Relaxed structures from a DFT study of S on P's site at the coherent twin boundary on (111) in BP (F-43m); a rotation twin

They can include metastable forms, forms that only their symmetry keeps from distorting, and reference structures, such as a clean host or a free molecule. Many lattices were held, and may come from another functional. Learned potentials proposed many of the starting structures, and made any amorphous part.

A periodic cell with the fault and a point defect at one site (168 B, 167 P and 1 S atoms, charge +1), relaxed in r2SCAN:
336
Lattice="9.6139 -5.5506 0 0 11.1011 0 0 0 36.678" pbc="T T T"
P 4.807 -2.776 1.936
P 8.012 -2.775 1.935
P 0 0 1.935
P 3.205 -0.001 1.935
P 6.409 0 1.935
P 1.602 2.775 1.935
P 4.806 2.774 1.936
P 8.011 2.775 1.935
P 0 5.551 1.936
P 3.205 5.55 1.935
P 6.409 5.55 1.935
P 1.602 8.326 1.935
B 6.411 -3.702 2.591
B 1.602 -0.925 2.589
B 4.807 -0.926 2.589
B 8.012 -0.925 2.59
B 0 1.85 2.589
B 3.203 1.849 2.591
B 6.409 1.85 2.59
B 1.602 4.625 2.59
B 4.807 4.625 2.589
B 8.012 4.625 2.589
B 0 7.402 2.591
B 3.205 7.4 2.59
P 6.409 -3.701 4.553
P 1.603 -0.926 4.551
P 4.807 -0.926 4.55
P 8.011 -0.925 4.551
P 3.204 1.85 4.553
P 6.409 1.849 4.551
P 0 1.851 4.551
P 1.603 4.625 4.551
P 4.807 4.625 4.55
P 8.01 4.625 4.551
P 0 7.401 4.553
P 3.205 7.4 4.551
B 8.015 -4.628 5.205
B 3.205 -1.851 5.205
B 6.41 -1.85 5.206
B 1.599 0.923 5.206
B 4.807 0.924 5.206
B 8.011 0.925 5.206
B 0 3.701 5.205
B 3.204 3.7 5.206
B 6.409 3.699 5.205
B 1.603 6.476 5.206
B 4.807 6.475 5.206
B 0 9.255 5.205
P 8.001 -4.62 7.171
P 3.207 -1.852 7.164
P 6.407 -1.849 7.166
P 1.613 0.93 7.171
P 4.809 0.925 7.166
P 8.011 0.922 7.166
P 0 3.703 7.164
P 3.206 3.701 7.166
P 6.407 3.699 7.164
P 1.603 6.473 7.166
P 4.804 6.476 7.166
P 0 9.238 7.171
B 4.808 -2.776 7.825
B 8.012 -2.771 7.823
B 0 -0.001 7.794
B 3.209 -0.003 7.823
B 6.41 0 7.825
B 1.602 2.779 7.823
B 4.806 2.774 7.825
B 8.007 2.773 7.823
B 3.205 5.55 7.825
B 6.406 5.547 7.823
B 0 5.551 7.825
B 1.607 8.324 7.823
P 4.809 -2.776 9.81
P 8.018 -2.766 9.805
S 0 0 9.815
P 3.209 -0.01 9.806
P 6.409 0 9.809
P 1.596 2.784 9.805
P 4.804 2.774 9.81
P 8.001 2.776 9.806
P 6.404 5.541 9.805
P 0 5.553 9.81
P 3.204 5.551 9.809
P 1.613 8.327 9.805
B 7.989 -4.613 10.483
B 3.208 -1.853 10.478
B 6.408 -1.852 10.477
B 1.624 0.937 10.483
B 4.805 0.927 10.477
B 8.014 0.925 10.477
B 0 3.704 10.478
B 3.205 3.698 10.477
B 6.405 3.698 10.477
B 1.599 6.476 10.477
B 4.808 6.478 10.477
B 0 9.226 10.483
P 8.016 -4.628 12.445
P 3.207 -1.852 12.436
P 6.41 -1.849 12.434
P 1.597 0.922 12.444
P 4.807 0.924 12.434
P 8.01 0.925 12.435
P 0 3.703 12.436
P 3.204 3.701 12.435
P 6.407 3.699 12.436
P 1.604 6.476 12.435
P 4.806 6.475 12.434
P 0 9.256 12.444
B 6.406 -3.699 13.084
B 1.606 -0.927 13.09
B 4.808 -0.925 13.089
B 8.011 -0.925 13.089
B 6.409 1.85 13.089
B 0 1.854 13.091
B 3.207 1.852 13.084
B 1.602 4.626 13.089
B 4.806 4.626 13.089
B 8.008 4.623 13.091
B 0 7.398 13.084
B 3.205 7.4 13.089
P 6.411 -3.701 15.05
P 1.603 -0.925 15.054
P 4.807 -0.925 15.051
P 8.011 -0.924 15.052
P 3.203 1.85 15.05
P 0 1.851 15.055
P 6.409 1.85 15.052
P 1.602 4.627 15.051
P 4.806 4.626 15.052
P 8.011 4.626 15.054
P 0 7.403 15.05
P 3.205 7.401 15.052
B 4.807 -2.775 15.702
B 8.011 -2.774 15.703
B 0 0 15.704
B 3.205 0 15.703
B 6.409 0 15.704
B 1.602 2.776 15.703
B 4.806 2.775 15.702
B 8.011 2.775 15.703
B 0 5.552 15.702
B 3.204 5.551 15.704
B 6.408 5.551 15.703
B 1.602 8.326 15.703
P 4.807 -2.775 17.666
P 8.011 -2.774 17.667
P 0 0.001 17.668
P 3.204 0.001 17.667
P 6.409 0.001 17.667
P 1.602 2.776 17.667
P 4.806 2.775 17.666
P 8.011 2.776 17.667
P 0 5.552 17.666
P 3.204 5.551 17.667
P 6.409 5.551 17.667
P 1.602 8.327 17.667
B 8.011 -4.625 18.319
B 3.205 -1.85 18.318
B 6.409 -1.849 18.319
B 1.602 0.926 18.319
B 4.807 0.926 18.319
B 8.011 0.926 18.319
B 0 3.702 18.318
B 3.204 3.701 18.319
B 6.408 3.701 18.318
B 1.602 6.477 18.319
B 4.807 6.476 18.319
B 0 9.252 18.319
P 8.011 -4.624 20.282
P 3.205 -1.849 20.281
P 6.409 -1.849 20.282
P 1.602 0.926 20.282
P 4.807 0.926 20.282
P 8.011 0.926 20.282
P 0 3.702 20.281
P 3.204 3.701 20.282
P 6.409 3.701 20.281
P 1.602 6.477 20.282
P 4.807 6.477 20.282
P 0 9.252 20.282
B 6.409 -3.699 20.934
B 1.602 -0.924 20.934
B 4.807 -0.924 20.934
B 8.011 -0.924 20.934
B 0 1.852 20.934
B 3.204 1.851 20.934
B 6.409 1.851 20.934
B 1.602 4.627 20.934
B 4.807 4.627 20.934
B 8.011 4.627 20.934
B 0 7.402 20.934
B 3.204 7.402 20.934
P 6.409 -3.699 22.897
P 1.602 -0.924 22.897
P 4.807 -0.923 22.896
P 8.011 -0.923 22.897
P 0 1.852 22.897
P 3.205 1.852 22.897
P 6.409 1.852 22.896
P 1.602 4.627 22.896
P 4.807 4.627 22.896
P 8.011 4.627 22.897
P 0 7.402 22.897
P 3.204 7.402 22.896
B 4.807 -2.774 23.549
B 8.011 -2.774 23.549
B 0 0.002 23.549
B 3.204 0.002 23.549
B 6.409 0.002 23.549
B 1.602 2.777 23.549
B 4.807 2.777 23.549
B 8.011 2.777 23.549
B 0 5.552 23.549
B 3.204 5.552 23.549
B 6.409 5.552 23.549
B 1.602 8.327 23.549
P 4.807 -2.774 25.51
P 8.011 -2.774 25.51
P 0 0.002 25.51
P 3.205 0.002 25.51
P 6.409 0.002 25.51
P 1.602 2.777 25.51
P 4.807 2.777 25.51
P 8.011 2.777 25.51
P 0 5.552 25.51
P 3.204 5.552 25.51
P 6.409 5.552 25.51
P 1.602 8.327 25.51
B 8.011 -4.624 26.164
B 3.204 -1.849 26.164
B 6.409 -1.849 26.164
B 1.602 0.927 26.164
B 4.807 0.927 26.164
B 8.011 0.927 26.164
B 0 3.702 26.164
B 3.204 3.702 26.164
B 6.409 3.702 26.164
B 1.602 6.477 26.164
B 4.807 6.477 26.164
B 0 9.253 26.164
P 8.011 -4.624 28.15
P 3.204 -1.849 28.15
P 6.409 -1.849 28.15
P 1.602 0.926 28.15
P 4.807 0.926 28.15
P 8.011 0.927 28.15
P 0 3.702 28.15
P 3.204 3.702 28.15
P 6.409 3.702 28.15
P 1.602 6.477 28.15
P 4.807 6.477 28.15
P 0 9.252 28.15
B 4.807 -2.774 28.808
B 8.011 -2.774 28.808
B 0 0.001 28.808
B 3.204 0.001 28.808
B 6.409 0.001 28.808
B 1.602 2.777 28.808
B 4.807 2.777 28.808
B 8.012 2.777 28.808
B 0 5.552 28.808
B 3.204 5.552 28.808
B 6.409 5.552 28.808
B 1.602 8.327 28.808
P 4.807 -2.774 30.767
P 8.011 -2.774 30.767
P 0 0.001 30.767
P 3.204 0.001 30.767
P 6.409 0.001 30.767
P 1.602 2.776 30.767
P 4.807 2.776 30.767
P 8.011 2.776 30.767
P 0 5.551 30.767
P 3.204 5.552 30.767
P 6.409 5.551 30.767
P 1.602 8.327 30.767
B 6.409 -3.699 31.42
B 1.602 -0.924 31.42
B 4.807 -0.924 31.42
B 8.011 -0.924 31.42
B 0 1.851 31.42
B 3.204 1.851 31.42
B 6.409 1.851 31.421
B 1.602 4.626 31.42
B 4.807 4.626 31.42
B 8.011 4.626 31.421
B 0 7.402 31.42
B 3.204 7.402 31.42
P 6.409 -3.7 33.382
P 1.602 -0.925 33.382
P 4.807 -0.925 33.382
P 8.011 -0.925 33.382
P 0 1.851 33.382
P 3.204 1.851 33.382
P 6.409 1.851 33.382
P 1.602 4.626 33.382
P 4.807 4.626 33.382
P 8.011 4.626 33.382
P 0 7.401 33.382
P 3.205 7.401 33.382
B 8.011 -4.625 34.036
B 3.205 -1.85 34.036
B 6.409 -1.85 34.036
B 1.602 0.925 34.036
B 4.807 0.925 34.036
B 8.011 0.926 34.036
B 0 3.701 34.036
B 3.204 3.701 34.036
B 6.409 3.701 34.036
B 1.602 6.476 34.036
B 4.807 6.476 34.036
B 0 9.251 34.036
P 8.011 -4.626 35.997
P 3.205 -1.851 35.998
P 6.409 -1.85 35.998
P 1.602 0.925 35.997
P 4.807 0.925 35.998
P 8.011 0.925 35.998
P 0 3.701 35.998
P 3.204 3.7 35.998
P 6.409 3.7 35.998
P 1.602 6.476 35.997
P 4.807 6.475 35.998
P 0 9.251 35.997
B 4.807 -2.776 36.652
B 8.012 -2.775 36.652
B 0 0 36.651
B 3.204 0 36.652
B 6.409 0 36.652
B 1.602 2.775 36.652
B 4.806 2.775 36.652
B 8.011 2.775 36.652
B 0 5.551 36.652
B 3.204 5.551 36.652
B 6.409 5.55 36.652
B 1.602 8.326 36.652

A periodic cell with the fault and a point defect at one site (168 B, 167 P and 1 S atoms, charge +1), relaxed in r2SCAN:
336
Lattice="9.6139 -5.5506 0 0 11.1011 0 0 0 36.678" pbc="T T T"
P 9.612 -5.55 1.934
P 4.806 -2.775 1.935
P 8.011 -2.774 1.938
P 3.205 0 1.935
P 6.409 0.001 1.935
P 9.613 0.001 1.935
P 1.601 2.777 1.934
P 4.806 2.776 1.938
P 8.01 2.776 1.935
P 3.204 5.552 1.935
P 6.408 5.551 1.935
P 1.601 8.327 1.938
B 6.408 -3.7 2.591
B 1.601 -0.919 2.59
B 4.807 -0.924 2.59
B 8.011 -0.924 2.591
B 0.003 1.849 2.59
B 3.199 1.849 2.59
B 6.408 1.851 2.591
B 9.613 1.852 2.591
B 1.601 4.627 2.59
B 4.806 4.627 2.591
B 8.01 4.626 2.59
B 3.204 7.402 2.591
P 6.406 -3.699 4.551
P 9.603 -3.694 4.555
P 4.808 -0.925 4.55
P 8.009 -0.922 4.551
P 9.613 1.848 4.551
P 3.214 1.857 4.555
P 6.411 1.852 4.551
P 1.602 4.628 4.55
P 4.808 4.628 4.551
P 8.009 4.625 4.55
P 3.204 7.399 4.551
P 1.601 10.165 4.555
B 3.207 -1.851 5.206
B 6.409 -1.849 5.209
B 1.602 0.926 5.185
B 4.809 0.924 5.207
B 8.011 0.926 5.21
B 0 3.705 5.207
B 3.204 3.705 5.207
B 6.409 3.701 5.209
B 9.61 3.699 5.207
B 1.602 6.477 5.209
B 4.806 6.477 5.21
B 8.008 6.474 5.207
P 8.007 -4.615 7.164
P 9.603 -1.85 7.164
P 6.407 -1.848 7.169
S 1.602 0.926 7.173
P 4.811 0.935 7.164
P 8.011 0.926 7.17
P 3.215 3.7 7.164
P 6.411 3.702 7.169
P 1.602 6.474 7.169
P 4.807 6.476 7.17
P 0.006 9.243 7.164
P 3.198 9.243 7.163
B 4.807 -2.771 7.833
B 8.008 -2.773 7.832
B 3.223 -0.01 7.836
B 6.406 -0.002 7.834
B 1.602 2.797 7.836
B 4.81 2.778 7.832
B 8.011 2.779 7.834
B 6.412 5.549 7.834
B 9.595 5.541 7.836
B 0.003 5.55 7.833
B 3.201 5.55 7.833
B 1.602 8.323 7.832
P 4.808 -2.775 9.817
P 8.009 -2.773 9.816
P 0 0 9.822
P 3.205 0 9.822
P 6.41 0 9.817
P 1.602 2.776 9.822
P 4.81 2.777 9.816
P 8.011 2.775 9.817
P 0 5.552 9.817
P 3.205 5.552 9.817
P 6.409 5.55 9.817
P 1.602 8.323 9.816
B 8.009 -4.623 10.473
B 6.408 -1.849 10.476
B 9.61 -1.849 10.473
B 1.603 0.925 10.471
B 4.81 0.928 10.473
B 8.011 0.925 10.475
B 3.208 3.702 10.473
B 6.411 3.701 10.476
B 1.603 6.474 10.476
B 4.807 6.476 10.475
B 0.001 9.248 10.473
B 3.204 9.247 10.473
P 8.013 -4.626 12.435
P 6.41 -1.85 12.435
P 3.205 -1.849 12.435
P 1.603 0.925 12.436
P 4.807 0.925 12.435
P 8.012 0.925 12.434
P 0.001 3.7 12.435
P 3.205 3.7 12.435
P 6.41 3.7 12.435
P 1.603 6.476 12.435
P 4.808 6.476 12.434
P 0.001 9.252 12.435
B 6.41 -3.7 13.086
B 1.603 -0.926 13.086
B 4.807 -0.925 13.086
B 8.012 -0.925 13.086
B 0 1.851 13.086
B 3.206 1.85 13.086
B 6.41 1.85 13.086
B 1.603 4.626 13.086
B 4.808 4.626 13.086
B 8.012 4.625 13.086
B 0.001 7.401 13.086
B 3.205 7.401 13.086
P 6.411 -3.701 15.049
P 1.603 -0.925 15.05
P 4.808 -0.925 15.05
P 8.013 -0.925 15.049
P 0.001 1.85 15.049
P 3.205 1.85 15.05
P 6.41 1.85 15.049
P 1.603 4.625 15.049
P 4.808 4.625 15.049
P 8.013 4.625 15.049
P 0.001 7.401 15.049
P 3.206 7.401 15.049
B 4.808 -2.775 15.701
B 8.013 -2.775 15.701
B 0.001 0 15.701
B 3.206 0 15.701
B 6.41 0 15.701
B 1.603 2.775 15.701
B 4.808 2.775 15.701
B 8.012 2.775 15.701
B 0.001 5.551 15.701
B 3.205 5.551 15.701
B 6.41 5.55 15.701
B 1.603 8.326 15.701
P 4.808 -2.775 17.664
P 8.013 -2.775 17.664
P 0.001 0 17.664
P 3.206 0 17.665
P 6.411 0 17.664
P 1.604 2.775 17.664
P 4.808 2.775 17.664
P 8.013 2.775 17.664
P 0.001 5.551 17.664
P 3.206 5.551 17.664
P 6.41 5.551 17.664
P 1.604 8.326 17.664
B 8.013 -4.626 18.316
B 3.206 -1.85 18.316
B 6.41 -1.85 18.316
B 1.603 0.925 18.317
B 4.808 0.925 18.316
B 8.013 0.925 18.316
B 0.001 3.7 18.316
B 3.206 3.7 18.316
B 6.41 3.7 18.316
B 1.603 6.476 18.316
B 4.808 6.476 18.316
B 0.001 9.251 18.316
P 8.013 -4.625 20.279
P 3.206 -1.85 20.279
P 6.41 -1.85 20.279
P 1.603 0.925 20.279
P 4.808 0.925 20.279
P 8.013 0.925 20.279
P 0.001 3.701 20.279
P 3.206 3.701 20.279
P 6.41 3.7 20.279
P 1.603 6.476 20.279
P 4.808 6.476 20.279
P 0.001 9.251 20.279
B 6.41 -3.7 20.931
B 1.603 -0.925 20.932
B 4.808 -0.925 20.931
B 8.013 -0.925 20.931
B 0.001 1.85 20.932
B 3.206 1.85 20.932
B 6.41 1.85 20.932
B 1.603 4.626 20.931
B 4.808 4.626 20.931
B 8.013 4.626 20.932
B 0.001 7.401 20.931
B 3.206 7.401 20.931
P 6.41 -3.7 22.894
P 1.603 -0.925 22.894
P 4.808 -0.925 22.894
P 8.012 -0.925 22.894
P 0.001 1.851 22.894
P 3.205 1.85 22.894
P 6.41 1.85 22.894
P 1.603 4.626 22.894
P 4.808 4.626 22.894
P 8.012 4.626 22.894
P 0.001 7.401 22.894
P 3.205 7.401 22.894
B 4.807 -2.775 23.547
B 8.012 -2.775 23.547
B 0.001 0 23.547
B 3.205 0 23.547
B 6.41 0 23.547
B 1.603 2.776 23.547
B 4.807 2.776 23.547
B 8.012 2.776 23.547
B 0 5.551 23.547
B 3.205 5.551 23.547
B 6.41 5.551 23.547
B 1.603 8.326 23.547
P 4.807 -2.775 25.508
P 8.012 -2.775 25.508
P 0 0.001 25.508
P 3.205 0.001 25.508
P 6.41 0.001 25.508
P 1.603 2.776 25.508
P 4.807 2.776 25.508
P 8.012 2.776 25.508
P 0 5.551 25.508
P 3.205 5.551 25.508
P 6.41 5.551 25.508
P 1.603 8.326 25.508
B 8.012 -4.625 26.163
B 3.205 -1.85 26.162
B 6.409 -1.85 26.162
B 1.602 0.926 26.163
B 4.807 0.926 26.162
B 8.012 0.926 26.162
B 0 3.701 26.162
B 3.205 3.701 26.162
B 6.409 3.701 26.162
B 1.602 6.476 26.163
B 4.807 6.476 26.162
B 0 9.252 26.162
P 8.011 -4.625 28.148
P 3.204 -1.85 28.148
P 6.409 -1.849 28.148
P 1.602 0.926 28.148
P 4.807 0.926 28.148
P 8.011 0.926 28.148
P 0 3.701 28.148
P 3.204 3.701 28.148
P 6.409 3.701 28.148
P 1.602 6.476 28.148
P 4.807 6.476 28.148
P 0 9.252 28.148
B 4.807 -2.774 28.807
B 8.011 -2.774 28.807
B 0 0.001 28.807
B 3.204 0.001 28.807
B 6.409 0.001 28.807
B 1.602 2.776 28.807
B 4.807 2.776 28.807
B 8.011 2.776 28.807
B 0 5.551 28.807
B 3.204 5.551 28.807
B 6.409 5.551 28.807
B 1.602 8.327 28.807
P 4.806 -2.774 30.766
P 8.011 -2.774 30.766
P -0.001 0.001 30.766
P 3.204 0.001 30.766
P 6.409 0.001 30.766
P 1.602 2.776 30.766
P 4.806 2.776 30.766
P 8.011 2.776 30.766
P 0 5.551 30.766
P 3.204 5.551 30.766
P 6.409 5.551 30.766
P 1.602 8.327 30.766
B 6.409 -3.699 31.42
B 1.602 -0.924 31.419
B 4.807 -0.924 31.42
B 8.011 -0.924 31.42
B 0 1.851 31.419
B 3.204 1.851 31.419
B 6.409 1.851 31.42
B 1.602 4.627 31.42
B 4.806 4.626 31.42
B 8.011 4.626 31.42
B 0 7.402 31.42
B 3.204 7.402 31.42
P 6.409 -3.7 33.381
P 1.601 -0.924 33.381
P 4.806 -0.924 33.382
P 8.011 -0.924 33.381
P -0.001 1.851 33.381
P 3.204 1.851 33.381
P 6.408 1.851 33.381
P 1.602 4.627 33.382
P 4.806 4.626 33.381
P 8.01 4.626 33.382
P -0.001 7.402 33.381
P 3.204 7.402 33.381
B 8.011 -4.624 34.035
B 3.204 -1.849 34.035
B 6.409 -1.85 34.036
B 1.602 0.926 34.035
B 4.806 0.926 34.036
B 8.011 0.926 34.036
B -0.001 3.701 34.036
B 3.204 3.701 34.036
B 6.408 3.701 34.036
B 1.602 6.477 34.036
B 4.806 6.477 34.035
B -0.001 9.252 34.036
P 8.01 -4.625 35.997
P 3.204 -1.849 35.997
P 6.409 -1.85 35.998
P 1.601 0.926 35.997
P 4.806 0.926 35.997
P 8.011 0.926 35.997
P -0.001 3.702 35.997
P 3.204 3.701 35.997
P 6.408 3.701 35.998
P 9.613 3.701 35.997
P 1.601 6.477 35.998
P 4.806 6.477 35.997
B 4.806 -2.774 36.652
B 8.012 -2.775 36.653
B -0.001 0.001 36.651
B 3.204 0.001 36.651
B 6.409 0.001 36.652
B 1.601 2.776 36.651
B 4.805 2.775 36.653
B 8.01 2.776 36.652
B -0.001 5.552 36.652
B 3.204 5.552 36.652
B 6.408 5.551 36.652
B 1.601 8.329 36.653

A periodic cell with the fault and a point defect at one site (168 B, 167 P and 1 S atoms, charge +1), relaxed in r2SCAN:
336
Lattice="9.6139 -5.5506 0 0 11.1011 0 0 0 36.678" pbc="T T T"
P 4.807 -2.774 1.936
P 8.012 -2.774 1.936
P 0 0.001 1.936
P 3.205 0.001 1.936
P 6.41 0.001 1.936
P 1.603 2.777 1.936
P 4.807 2.777 1.936
P 8.012 2.777 1.936
P 0.001 5.552 1.936
P 3.205 5.552 1.936
P 6.41 5.552 1.936
P 1.603 8.327 1.936
B 6.41 -3.699 2.591
B 1.603 -0.924 2.59
B 4.807 -0.924 2.591
B 8.012 -0.924 2.591
B 0.001 1.852 2.59
B 3.205 1.852 2.59
B 6.409 1.851 2.591
B 1.603 4.627 2.591
B 4.807 4.627 2.591
B 8.012 4.627 2.591
B 0.001 7.402 2.591
B 3.205 7.402 2.591
P 6.41 -3.699 4.552
P 1.603 -0.924 4.552
P 4.808 -0.924 4.552
P 8.012 -0.924 4.552
P 0.001 1.852 4.552
P 3.205 1.852 4.552
P 6.41 1.851 4.552
P 1.603 4.627 4.552
P 4.807 4.627 4.552
P 8.012 4.627 4.552
P 0.001 7.402 4.552
P 3.205 7.402 4.552
B 8.013 -4.625 5.207
B 3.205 -1.848 5.207
B 6.41 -1.849 5.206
B 1.603 0.927 5.205
B 4.807 0.926 5.207
B 8.012 0.926 5.207
B 0.002 3.701 5.207
B 3.205 3.701 5.207
B 6.41 3.702 5.206
B 1.603 6.477 5.207
B 4.808 6.477 5.207
B 0.001 9.253 5.207
P 8.012 -4.623 7.168
P 3.205 -1.85 7.168
P 6.409 -1.849 7.166
P 1.603 0.926 7.165
P 4.808 0.927 7.168
P 8.012 0.926 7.167
P 0 3.701 7.168
P 3.206 3.702 7.168
P 6.41 3.702 7.166
P 1.603 6.476 7.167
P 4.808 6.477 7.166
P 0.001 9.251 7.168
B 4.808 -2.774 7.823
B 8.011 -2.774 7.823
B 0.004 0.003 7.823
B 3.202 0.003 7.822
B 6.41 0.001 7.823
B 1.603 2.773 7.822
B 4.808 2.777 7.823
B 8.012 2.776 7.823
B 0.001 5.552 7.823
B 3.205 5.552 7.823
B 6.41 5.552 7.823
B 1.603 8.327 7.823
P 4.809 -2.775 9.807
P 8.01 -2.773 9.807
P 3.215 -0.005 9.811
P 6.412 0 9.808
P 1.603 2.788 9.812
P 4.809 2.777 9.807
P 8.01 2.775 9.808
P 9.604 5.546 9.812
P 0 5.554 9.808
P 3.205 5.554 9.808
P 6.407 5.55 9.808
P 1.603 8.325 9.807
B 1.602 0.926 10.448
B 8.009 -4.622 10.469
B 6.409 -1.849 10.471
B 9.61 -1.848 10.469
B 4.81 0.928 10.469
B 8.012 0.926 10.471
B 3.208 3.703 10.469
B 6.41 3.701 10.471
B 1.603 6.476 10.471
B 4.807 6.477 10.471
B 0.001 9.248 10.469
B 3.204 9.248 10.469
P 6.411 -1.851 12.429
P 3.216 -1.85 12.424
S 1.603 0.925 12.429
P 4.812 0.916 12.424
P 8.012 0.925 12.429
P 0.006 3.71 12.424
P 3.199 3.71 12.424
P 6.408 3.7 12.429
P 9.603 3.701 12.424
P 1.603 6.478 12.429
P 4.807 6.476 12.429
P 8.007 6.467 12.424
B 6.411 -3.698 13.09
B 9.594 -3.688 13.095
B 4.81 -0.926 13.09
B 8.01 -0.927 13.09
B 3.225 1.862 13.095
B 6.408 1.853 13.09
B 1.602 4.629 13.09
B 4.808 4.623 13.09
B 8.009 4.624 13.09
B 0.003 7.401 13.091
B 3.202 7.401 13.09
B 1.602 10.152 13.095
P 8.012 -0.924 15.05
P 1.603 -0.919 15.059
P 4.81 -0.927 15.051
P 0.006 1.847 15.059
P 3.199 1.847 15.059
P 6.41 1.849 15.05
P 9.613 1.85 15.05
P 1.602 4.628 15.051
P 4.806 4.626 15.05
P 8.009 4.624 15.051
P 3.206 7.401 15.05
P 6.409 7.4 15.05
B 4.807 -2.776 15.704
B 8.009 -2.774 15.699
B 3.208 -0.002 15.706
B 6.41 0 15.704
B 1.602 2.779 15.706
B 4.809 2.776 15.699
B 8.011 2.775 15.704
B 9.61 5.548 15.706
B 0 5.551 15.704
B 3.205 5.551 15.704
B 6.409 5.55 15.704
B 1.602 8.323 15.699
P 4.807 -2.777 17.667
P 8.013 -2.777 17.666
P 3.205 -0.001 17.67
P 6.41 -0.001 17.667
P 1.602 2.775 17.67
P 4.805 2.773 17.666
P 8.011 2.774 17.667
P 6.408 5.549 17.667
P 0 5.55 17.667
P 3.205 5.55 17.667
P 1.602 8.327 17.666
P 0 11.1 17.67
B 6.41 -1.852 18.317
B 1.602 0.924 18.32
B 4.808 0.924 18.319
B 8.011 0.924 18.319
B 0 3.7 18.319
B 3.205 3.7 18.319
B 6.409 3.699 18.317
B 1.602 6.475 18.317
B 4.807 6.475 18.319
B 8.011 6.474 18.319
B 0 9.25 18.319
B 3.205 9.249 18.319
P 3.205 -1.852 20.282
P 6.411 -1.852 20.281
P 1.603 0.924 20.284
P 4.807 0.924 20.282
P 8.012 0.924 20.282
P 0 3.699 20.282
P 3.205 3.699 20.282
P 6.409 3.699 20.281
P 1.603 6.475 20.281
P 4.807 6.475 20.282
P 8.012 6.474 20.282
P 0 9.25 20.282
B 4.808 -0.927 20.933
B 8.012 -0.926 20.934
B 0 1.849 20.934
B 3.205 1.849 20.934
B 6.409 1.849 20.934
B 1.603 4.625 20.933
B 4.807 4.624 20.934
B 8.011 4.624 20.933
B 0 7.399 20.934
B 3.205 7.399 20.934
B 6.41 7.399 20.934
B 1.603 10.175 20.934
P 4.807 -0.927 22.897
P 8.012 -0.926 22.897
P 0 1.849 22.897
P 3.205 1.849 22.897
P 6.409 1.849 22.897
P 1.602 4.624 22.897
P 4.807 4.624 22.897
P 8.011 4.624 22.897
P 0 7.4 22.897
P 3.205 7.4 22.897
P 6.409 7.399 22.897
P 1.602 10.175 22.897
B 8.011 -2.777 23.549
B 3.205 -0.001 23.549
B 6.409 -0.001 23.549
B 1.602 2.774 23.549
B 4.807 2.774 23.549
B 8.011 2.774 23.549
B 0 5.549 23.549
B 3.204 5.549 23.549
B 6.409 5.549 23.549
B 1.602 8.324 23.549
B 4.807 8.324 23.549
B 0 11.1 23.549
P 8.012 -2.776 25.511
P 3.205 -0.001 25.511
P 6.409 -0.001 25.511
P 1.602 2.774 25.51
P 4.807 2.774 25.51
P 8.012 2.774 25.511
P 0 5.549 25.511
P 3.205 5.549 25.511
P 6.409 5.549 25.511
P 1.602 8.325 25.511
P 4.807 8.325 25.511
P 0 11.1 25.51
B 6.409 -1.851 26.164
B 1.602 0.924 26.164
B 4.807 0.924 26.164
B 8.011 0.924 26.164
B 0 3.699 26.164
B 3.205 3.699 26.164
B 6.409 3.699 26.164
B 1.602 6.474 26.164
B 4.807 6.474 26.164
B 8.012 6.474 26.164
B 0 9.25 26.164
B 3.205 9.25 26.164
P 8.012 -4.626 28.15
P 3.205 -1.851 28.15
P 4.807 0.924 28.15
P 3.205 3.7 28.15
P 0 9.25 28.15
P 6.409 -1.851 28.15
P 1.603 0.924 28.15
P 8.012 0.924 28.15
P 0 3.7 28.15
P 6.409 3.7 28.15
P 1.602 6.475 28.15
P 4.807 6.475 28.15
B 4.807 -2.776 28.808
B 8.012 -2.776 28.808
B 0 -0.001 28.808
B 3.205 -0.001 28.808
B 6.409 -0.001 28.808
B 1.603 2.775 28.808
B 4.807 2.775 28.808
B 8.012 2.775 28.808
B 0 5.55 28.808
B 3.205 5.55 28.808
B 6.41 5.55 28.808
B 1.603 8.325 28.808
P 4.807 -2.776 30.768
P 8.011 -2.776 30.768
P 0 0 30.768
P 3.205 0 30.767
P 6.409 0 30.768
P 1.602 2.775 30.768
P 4.807 2.775 30.768
P 8.012 2.775 30.768
P 0 5.55 30.768
P 3.205 5.55 30.768
P 6.409 5.55 30.768
P 1.602 8.325 30.768
B 6.409 -3.701 31.421
B 1.602 -0.925 31.421
B 4.807 -0.925 31.421
B 8.012 -0.925 31.421
B 0 1.85 31.421
B 3.205 1.85 31.421
B 6.409 1.85 31.421
B 1.602 4.625 31.421
B 4.807 4.625 31.421
B 8.012 4.625 31.421
B 0 7.401 31.421
B 3.205 7.401 31.421
P 6.409 -3.7 33.383
P 1.602 -0.925 33.383
P 4.807 -0.925 33.383
P 8.012 -0.925 33.383
P 0 1.85 33.383
P 3.205 1.85 33.383
P 6.409 1.85 33.383
P 1.602 4.626 33.383
P 4.807 4.626 33.383
P 8.012 4.626 33.383
P 0 7.401 33.383
P 3.205 7.401 33.383
B 8.012 -4.625 34.037
B 3.205 -1.85 34.037
B 6.409 -1.85 34.037
B 1.602 0.925 34.037
B 4.807 0.926 34.037
B 8.012 0.925 34.037
B 0 3.701 34.037
B 3.205 3.701 34.036
B 6.409 3.701 34.037
B 1.602 6.476 34.037
B 4.807 6.476 34.037
B 0 9.251 34.037
P 8.012 -4.625 35.999
P 3.205 -1.849 35.999
P 6.41 -1.849 35.998
P 1.603 0.926 35.999
P 4.807 0.926 35.999
P 8.012 0.926 35.999
P 0 3.701 35.999
P 3.205 3.701 35.998
P 6.409 3.701 35.999
P 1.603 6.477 35.999
P 4.807 6.476 35.999
P 0 9.252 35.998
B 4.807 -2.774 36.652
B 8.012 -2.774 36.652
B 0 0.001 36.652
B 3.205 0.001 36.652
B 6.41 0.001 36.653
B 1.603 2.776 36.652
B 4.807 2.776 36.652
B 8.012 2.776 36.652
B 0 5.551 36.653
B 3.205 5.551 36.652
B 6.41 5.551 36.653
B 1.603 8.327 36.652
